Relaxed surfaces of GeCu5 (C2/m)

Miller indices refer to the conventional cell with roughly a = 4.4 Å, b = 7.7 Å, c = 8.4 Å, beta = 91.2°. A slab's termination, or an adsorbate's site, needn't be the most stable one. Unless it was free, the lattice is the bulk crystal's, which may come from another functional.

A (001) slab (10 Cu and 2 Ge atoms), relaxed in r2SCAN:
12
Lattice="4.4441 0 0 -2.2173 3.8515 0 0 0 20.4696" pbc="T T F"
Ge 1.936 3.349 7.042
Cu 1.919 0.762 7.123
Cu -0.297 2.043 7.123
Cu 0.42 0.727 9.225
Cu 2.643 2.019 9.213
Cu 0.431 3.298 9.213
Cu 1.895 3.277 11.244
Cu 1.884 0.707 11.257
Cu -0.328 1.986 11.257
Cu 2.612 1.961 13.346
Cu 0.396 3.243 13.346
Ge 0.379 0.655 13.428

A (001) slab with H added as an adsorbate (30 Cu, 6 Ge and 1 H atoms), relaxed in r2SCAN with the first 18 atoms held:
37
Lattice="-6.6615 3.8515 0 -0.0095 -7.7029 0 0 0 20.4696" pbc="T T F"
Ge -2.517 -4.354 5.792
Ge -4.735 -0.502 5.792
Ge -0.29 -0.502 5.792
Cu -0.306 -5.66 5.873
Cu -4.752 -3.089 5.873
Cu -0.308 -3.089 5.873
Cu -2.524 -1.808 5.873
Cu -2.525 0.762 5.873
Cu -4.741 2.043 5.873
Cu -1.811 -5.684 7.963
Cu -4.023 -4.405 7.963
Cu -6.25 -3.124 7.975
Cu -1.806 -3.124 7.975
Cu -4.028 -1.832 7.963
Cu -6.24 -0.554 7.963
Cu -1.796 -0.554 7.963
Cu -4.024 0.727 7.975
Cu -6.245 2.019 7.963
Cu -0.331 -5.727 10.015
Cu -2.544 -4.428 10.009
Cu -0.35 -3.159 10.024
Cu -4.782 -3.144 9.995
Cu -2.571 -1.83 9.972
Cu -4.791 -0.57 10.02
Cu -0.335 -0.58 9.979
Cu -2.557 0.723 10.038
Cu -4.773 1.982 10
Cu -4.036 -4.489 12.083
Ge -6.251 -3.265 12.142
Ge -1.862 -3.146 12.117
Cu -4.063 -1.9 12.107
Cu -1.816 -0.609 12.104
Cu -6.253 1.934 12.087
Cu -1.805 -5.773 12.168
Cu -6.262 -0.65 12.171
Ge -4.054 0.634 12.194
H -1.003 -4.632 13.123

A (001) slab with H added as an adsorbate (30 Cu, 6 Ge and 1 H atoms), relaxed in r2SCAN with the first 18 atoms held:
37
Lattice="-6.6615 3.8515 0 -0.0095 -7.7029 0 0 0 20.4696" pbc="T T F"
Ge -2.517 -4.354 5.792
Ge -4.735 -0.502 5.792
Ge -0.29 -0.502 5.792
Cu -0.306 -5.66 5.873
Cu -4.752 -3.089 5.873
Cu -0.308 -3.089 5.873
Cu -2.524 -1.808 5.873
Cu -2.525 0.762 5.873
Cu -4.741 2.043 5.873
Cu -1.811 -5.684 7.963
Cu -4.023 -4.405 7.963
Cu -6.25 -3.124 7.975
Cu -1.806 -3.124 7.975
Cu -4.028 -1.832 7.963
Cu -6.24 -0.554 7.963
Cu -1.796 -0.554 7.963
Cu -4.024 0.727 7.975
Cu -6.245 2.019 7.963
Cu -0.343 -5.689 9.99
Cu -2.56 -4.427 9.969
Cu -4.759 -3.135 9.99
Cu -0.34 -3.12 10.028
Cu -2.535 -1.851 10.028
Cu -4.775 -0.573 9.993
Cu -0.315 -0.544 9.997
Cu -2.557 0.698 10.023
Cu -4.781 1.984 10.023
Cu -1.829 -5.727 12.076
Cu -4.051 -4.443 12.076
Ge -1.862 -3.222 12.138
Ge -6.224 -3.079 12.107
Cu -4.016 -1.851 12.115
Cu -6.262 -0.552 12.115
Cu -1.794 -0.592 12.169
Ge -4.055 0.673 12.175
Cu -6.28 2.001 12.169
H -0.504 -0.872 13.192

A (001) slab with CO added as an adsorbate (1 C, 30 Cu, 6 Ge and 1 O atoms), relaxed in r2SCAN with the first 18 atoms held:
38
Lattice="-6.6615 3.8515 0 -0.0095 -7.7029 0 0 0 20.4696" pbc="T T F"
Ge -2.517 -4.354 5.792
Ge -4.735 -0.502 5.792
Ge -0.29 -0.502 5.792
Cu -0.306 -5.66 5.873
Cu -4.752 -3.089 5.873
Cu -0.308 -3.089 5.873
Cu -2.524 -1.808 5.873
Cu -2.525 0.762 5.873
Cu -4.741 2.043 5.873
Cu -1.811 -5.684 7.963
Cu -4.023 -4.405 7.963
Cu -6.25 -3.124 7.975
Cu -1.806 -3.124 7.975
Cu -4.028 -1.832 7.963
Cu -6.24 -0.554 7.963
Cu -1.796 -0.554 7.963
Cu -4.024 0.727 7.975
Cu -6.245 2.019 7.963
Cu -0.341 -5.71 9.988
Cu -2.563 -4.429 9.973
Cu -4.779 -3.14 9.999
Cu -2.556 -1.863 9.996
Cu -4.775 -0.582 9.986
Cu -0.305 -0.582 10.037
Cu -2.551 0.709 9.987
Cu -0.342 -3.115 10.058
Cu -4.794 1.964 10.05
Cu -1.838 -5.743 12.089
Cu -4.055 -4.458 12.073
Ge -1.886 -3.224 12.124
Ge -6.28 -3.138 12.132
Cu -4.046 -1.893 12.11
Cu -6.262 -0.62 12.074
Cu -1.825 -0.608 12.067
Ge -4.017 0.628 12.126
Cu -6.269 1.947 12.351
C -6.293 1.928 14.225
O -6.303 1.921 15.361

A (001) slab with CO added as an adsorbate (1 C, 30 Cu, 6 Ge and 1 O atoms), relaxed in r2SCAN with the first 18 atoms held:
38
Lattice="-6.6615 3.8515 0 -0.0095 -7.7029 0 0 0 20.4696" pbc="T T F"
Ge -2.517 -4.354 5.792
Ge -4.735 -0.502 5.792
Ge -0.29 -0.502 5.792
Cu -0.306 -5.66 5.873
Cu -4.752 -3.089 5.873
Cu -0.308 -3.089 5.873
Cu -2.524 -1.808 5.873
Cu -2.525 0.762 5.873
Cu -4.741 2.043 5.873
Cu -1.811 -5.684 7.963
Cu -4.023 -4.405 7.963
Cu -6.25 -3.124 7.975
Cu -1.806 -3.124 7.975
Cu -4.028 -1.832 7.963
Cu -6.24 -0.554 7.963
Cu -1.796 -0.554 7.963
Cu -4.024 0.727 7.975
Cu -6.245 2.019 7.963
Cu -0.343 -5.679 9.979
Cu -2.58 -4.463 9.954
Cu -4.75 -3.131 9.979
Cu -0.35 -3.108 10.034
Cu -2.519 -1.854 10.034
Cu -4.779 -0.579 10.005
Cu -0.312 -0.539 10.034
Cu -2.566 0.681 10.022
Cu -4.791 1.967 10.022
Cu -1.829 -5.783 12.091
Cu -4.099 -4.47 12.091
Ge -1.92 -3.322 12.077
Ge -6.186 -3.012 12.07
Cu -3.998 -1.853 12.118
Cu -6.273 -0.538 12.118
Cu -1.811 -0.6 12.208
Ge -4.059 0.667 12.188
Cu -6.278 1.983 12.208
C -0.732 -1.265 13.761
O -0.734 -1.27 14.912
